Relaxed point defects in MgS (Fm-3m)

Each is one defect in a periodic cell, named by the atoms that it adds and removes. Nearby atoms may have rearranged, and its site needn't be the most stable one. Unless it was free, the lattice is the bulk crystal's, which may come from another functional.

Mn in place of one Mg atom (Mg26MnS27, charge +3, atomic moments summing to 3.7 μB), loosely relaxed in r2SCAN:
54
Lattice="-7.8056 0 7.8056 0 7.8056 7.8056 -7.8056 7.8056 0" pbc="T T T"
S -7.812 7.804 2.422
Mg -5.196 2.611 2.604
S -2.595 2.596 2.592
Mg -7.805 5.18 2.623
S -5.212 5.213 2.587
Mg -2.612 5.196 2.609
S -5.208 2.596 5.205
Mg -2.606 2.61 5.193
S -7.801 5.216 5.214
Mg -5.19 5.196 5.186
S -2.592 5.211 5.208
S -10.391 7.805 5.212
S -5.215 7.805 5.212
S -7.803 10.398 5.21
Mg -7.804 7.808 5.274
S -7.801 2.418 7.801
Mg -5.177 2.625 7.801
Mg -12.98 5.181 7.8
S -10.389 5.216 7.803
S -5.217 5.216 7.799
Mg -2.626 5.181 7.802
Mg -7.804 5.291 7.8
S -13.18 7.805 7.791
Mg -10.332 7.808 7.801
S -7.804 7.807 7.801
Mg -5.277 7.81 7.801
S -2.428 7.801 7.809
Mg -7.803 10.334 7.802
S -10.393 10.398 7.801
S -5.213 10.398 7.801
S -7.804 13.176 7.799
Mg -7.803 7.81 10.329
Mg -7.804 2.624 10.426
S -7.805 5.216 10.387
Mg -12.983 7.806 10.426
S -10.392 7.805 10.389
S -5.215 7.805 10.389
Mg -2.626 7.806 10.429
S -13.014 10.398 10.396
Mg -10.415 10.414 10.414
S -7.804 10.398 10.391
Mg -13.002 12.999 10.408
S -10.401 13.015 10.399
Mg -7.803 5.18 12.978
Mg -10.43 7.804 12.98
Mg -5.174 7.805 12.977
Mg -12.996 10.414 12.995
S -10.396 10.396 13.014
Mg -7.803 10.431 12.98
S -13.011 13.014 13.009
Mg -10.41 12.998 13
S -7.794 7.801 13.178
Mn -7.803 7.803 15.604
Mg -10.429 10.43 15.608

Mn in place of one Mg atom (Mg26MnS27, charge +1, atomic moments summing to 3.8 μB), loosely relaxed in r2SCAN:
54
Lattice="-7.8056 0 7.8056 0 7.8056 7.8056 -7.8056 7.8056 0" pbc="T T T"
Mg -5.195 2.609 2.601
S -2.595 2.597 2.599
Mg -7.805 5.219 2.637
S -5.208 5.213 2.593
Mg -2.606 5.197 2.602
Mg -10.39 7.805 2.64
Mg -5.213 7.806 2.634
Mg -7.804 10.392 2.636
S -7.798 7.805 2.681
S -5.206 2.598 5.199
Mg -2.604 2.609 5.195
S -7.804 5.179 5.243
Mg -5.198 5.198 5.193
S -2.597 5.213 5.202
S -10.424 7.806 5.239
Mg -7.803 7.806 5.229
S -5.178 7.805 5.243
S -7.803 10.432 5.24
S -7.801 2.439 7.803
Mg -10.416 2.612 7.804
Mg -5.189 2.612 7.801
Mg -12.993 5.195 7.797
S -10.398 5.205 7.8
S -5.203 5.205 7.8
Mg -2.609 5.193 7.804
Mg -7.801 5.273 7.8
S -13.15 7.807 7.784
Mg -10.355 7.805 7.799
S -7.808 7.805 7.801
Mg -5.259 7.806 7.799
S -2.462 7.804 7.818
Mn 0 7.805 7.804
Mg -7.803 10.336 7.799
S -10.4 10.406 7.798
S -5.206 10.408 7.803
S -7.803 13.171 7.799
S -7.805 5.178 10.36
S -10.427 7.805 10.356
Mg -7.801 7.805 10.374
S -5.178 7.806 10.361
S -13.012 10.399 10.402
Mg -10.411 10.412 10.406
S -7.804 10.434 10.358
Mg -13.003 13.002 10.404
S -10.402 13.013 10.405
S -7.807 7.806 12.924
Mg -7.805 5.218 12.966
Mg -10.394 7.805 12.967
Mg -5.213 7.805 12.962
Mg -13.002 10.411 13.001
S -10.4 10.399 13.007
Mg -7.803 10.394 12.965
S -13.013 13.011 13.001
Mg -10.411 13.003 13.002

Mn in place of one Mg atom (Mg26MnS27, charge -1, atomic moments summing to 4 μB), loosely relaxed in r2SCAN:
54
Lattice="-7.8056 0 7.8056 0 7.8056 7.8056 -7.8056 7.8056 0" pbc="T T T"
Mg -2.585 2.583 0.003
S -2.604 2.617 2.602
Mg -0.003 2.586 2.583
S -5.202 5.205 2.595
S -7.816 7.808 2.634
Mg -5.215 0.001 5.213
Mg -7.797 2.583 5.213
S -5.197 2.617 5.194
Mg -10.405 5.208 5.199
S -7.805 5.2 5.197
Mg -5.203 5.213 5.2
S -2.599 5.202 5.201
S -10.411 7.806 5.193
Mg -7.811 7.804 5.194
S -5.199 7.807 5.199
Mg -10.405 10.401 5.2
S -7.806 10.407 5.198
Mg -5.204 10.401 5.199
S -7.802 2.646 7.801
Mg -5.215 2.586 7.795
S -10.41 5.2 7.799
Mg -7.805 5.216 7.801
S -5.2 5.202 7.803
Mg -2.586 5.219 7.805
S -12.969 7.808 7.789
Mg -10.41 7.804 7.794
S -7.803 7.807 7.8
Mg -5.197 7.806 7.809
S -2.636 7.802 7.812
S -10.408 10.407 7.799
Mg -7.803 10.396 7.802
S -5.198 10.41 7.801
S -7.805 12.966 7.801
Mg -10.402 5.213 10.401
S -7.8 5.203 10.405
Mg -5.201 5.208 10.403
Mg -13.044 7.806 10.366
S -10.408 7.807 10.403
Mg -7.797 7.806 10.406
S -5.196 7.804 10.41
Mg -2.586 7.807 10.389
S -13.009 10.406 10.4
Mg -10.403 10.4 10.402
S -7.802 10.41 10.406
Mg -5.203 10.401 10.401
S -10.408 12.997 10.406
Mg -7.809 13.027 10.389
Mg -7.8 5.219 13.019
Mg -10.368 7.801 13.041
S -7.791 7.802 12.964
S -10.403 10.403 13.009
S -13.005 12.997 13.001
Mn -7.802 7.806 15.603
Mg -13.023 13.027 15.601

Mn in place of one Mg atom (Mg26MnS27, atomic moments summing to 4.6 μB), loosely relaxed in r2SCAN:
54
Lattice="-7.8056 0 7.8056 0 7.8056 7.8056 -7.8056 7.8056 0" pbc="T T T"
S -2.6 2.602 2.597
S -5.202 5.205 2.597
S -7.804 7.806 2.619
S -5.201 2.602 5.199
Mg -2.599 2.602 5.199
S -7.803 5.204 5.199
Mg -5.202 5.205 5.199
S -2.6 5.204 5.199
S -10.405 7.805 5.199
Mg -7.803 7.806 5.215
S -5.202 7.805 5.199
S -7.802 10.408 5.198
Mn -7.805 0 7.804
S -7.803 2.622 7.801
Mg -5.202 2.601 7.801
S -10.405 5.204 7.8
Mg -7.803 5.22 7.801
S -5.201 5.203 7.8
Mg -2.599 5.205 7.801
S -12.988 7.806 7.8
Mg -10.389 7.806 7.801
S -7.804 7.805 7.801
Mg -5.218 7.806 7.8
S -2.621 7.806 7.801
S -10.405 10.408 7.801
Mg -7.803 10.391 7.8
S -5.201 10.407 7.8
S -7.803 12.988 7.801
Mg -7.804 2.601 10.401
Mg -10.405 5.204 10.402
S -7.804 5.203 10.403
Mg -5.202 5.204 10.401
Mg -13.008 7.806 10.402
S -10.405 7.805 10.403
Mg -7.804 7.806 10.387
S -5.201 7.806 10.402
Mg -2.599 7.805 10.402
S -13.008 10.407 10.403
Mg -10.405 10.406 10.402
S -7.804 10.407 10.402
Mg -5.202 10.408 10.402
S -10.405 13.008 10.403
Mg -7.803 13.01 10.402
Mg -7.804 5.205 13.005
Mg -10.405 7.806 13.005
S -7.803 7.806 12.986
Mg -5.202 7.805 13.005
Mg -13.007 10.406 13.005
S -10.405 10.406 13.005
Mg -7.803 10.407 13.005
S -13.007 13.008 13.005
Mg -10.405 13.009 13.005
Mg -10.404 10.407 15.607
Mg -13.008 13.01 15.607

Mn in place of one Mg atom (Mg26MnS27, charge +2, atomic moments summing to 3 μB), loosely relaxed in r2SCAN:
54
Lattice="-7.8056 0 7.8056 0 7.8056 7.8056 -7.8056 7.8056 0" pbc="T T T"
Mg -2.625 2.625 0
S -7.814 7.804 2.425
Mg -2.624 0.002 2.621
Mg -5.192 2.615 2.606
S -2.594 2.597 2.591
S -5.214 5.217 2.585
Mg -2.612 5.194 2.609
Mg -7.799 2.626 5.173
S -5.208 2.596 5.205
Mg -2.608 2.614 5.189
S -7.803 5.217 5.213
Mg -5.189 5.194 5.186
S -2.589 5.216 5.21
S -10.391 7.805 5.213
S -5.216 7.806 5.213
S -7.803 10.393 5.212
Mg -7.8 7.806 5.28
S -7.801 2.43 7.801
Mg -5.177 2.625 7.798
S -10.391 5.216 7.801
S -5.216 5.216 7.8
Mg -7.804 5.29 7.801
S -13.173 7.805 7.79
Mg -10.326 7.806 7.805
S -7.803 7.81 7.801
Mg -5.281 7.806 7.798
S -2.431 7.801 7.811
Mg -7.805 10.333 7.802
S -10.393 10.393 7.8
S -5.215 10.392 7.801
Mg -10.429 12.983 7.804
S -7.805 13.177 7.799
Mg -7.807 7.807 10.324
Mg -7.807 2.625 10.428
S -7.804 5.216 10.389
Mg -12.98 7.806 10.429
S -10.392 7.805 10.39
S -5.216 7.806 10.389
S -13.019 10.395 10.392
Mg -10.416 10.417 10.415
S -7.803 10.393 10.39
Mg -12.999 12.997 10.412
S -10.399 13.017 10.397
Mg -7.807 12.983 10.427
Mg -10.433 7.804 12.978
Mg -5.177 7.806 12.981
Mg -12.995 10.417 12.993
S -10.393 10.394 13.018
Mg -15.606 12.983 12.981
S -13.013 13.015 13.01
Mg -10.414 12.996 12.996
S -7.793 7.802 13.172
Mn -7.803 7.807 15.604
Mg -12.983 12.983 15.603

One Mg vacancy (Mg31S32), relaxed in r2SCAN:
63
Lattice="0 10.4075 0 -10.4075 0 0 -10.4075 10.4075 10.4075" pbc="T T T"
S -7.718 0 0
Mg -5.204 0 0
S -2.69 0 0
Mg -7.861 2.546 0
Mg -2.546 2.546 0
S -5.204 2.622 0
S 0 2.69 0
S -7.785 5.204 0
Mg -5.204 5.204 0
S -2.622 5.204 0
Mg 0 5.204 0
S 0 7.718 0
S -5.204 7.785 0
Mg -7.861 7.861 0
Mg -2.546 7.861 0
Mg -10.407 2.546 2.546
Mg -10.407 7.861 2.546
Mg -7.861 10.407 2.546
Mg -2.546 10.407 2.546
S -7.803 2.604 2.604
Mg -5.204 2.594 2.594
S -2.604 2.604 2.604
S -10.407 5.204 2.622
Mg -7.813 5.204 2.594
S -5.204 5.204 2.608
Mg -2.594 5.204 2.594
S -7.803 7.803 2.604
Mg -5.204 7.813 2.594
S -2.604 7.803 2.604
S -5.204 10.407 2.622
S -10.407 10.407 2.69
S -13.015 5.204 5.204
Mg -10.407 5.204 5.204
S -7.8 5.204 5.204
Mg -5.204 5.204 5.204
Mg -13.002 7.813 5.204
S -10.407 7.785 5.204
Mg -7.813 7.813 5.204
S -5.204 7.8 5.204
S -13.03 10.407 5.204
Mg -10.407 10.407 5.204
S -7.785 10.407 5.204
Mg -5.204 10.407 5.204
Mg -13.002 13.002 5.204
S -10.407 13.03 5.204
Mg -7.813 13.002 5.204
S -5.204 13.015 5.204
S -10.407 10.407 7.718
Mg -15.611 7.813 7.813
S -13.012 7.803 7.803
S -7.803 7.803 7.803
S -15.611 10.407 7.785
Mg -15.611 13.002 7.813
S -13.012 13.012 7.803
S -7.803 13.012 7.803
S -15.611 15.611 7.8
Mg -13.002 15.611 7.813
S -10.407 15.611 7.785
Mg -7.813 15.611 7.813
Mg -10.407 7.861 7.861
Mg -12.953 10.407 7.861
Mg -7.861 10.407 7.861
Mg -10.407 12.953 7.861
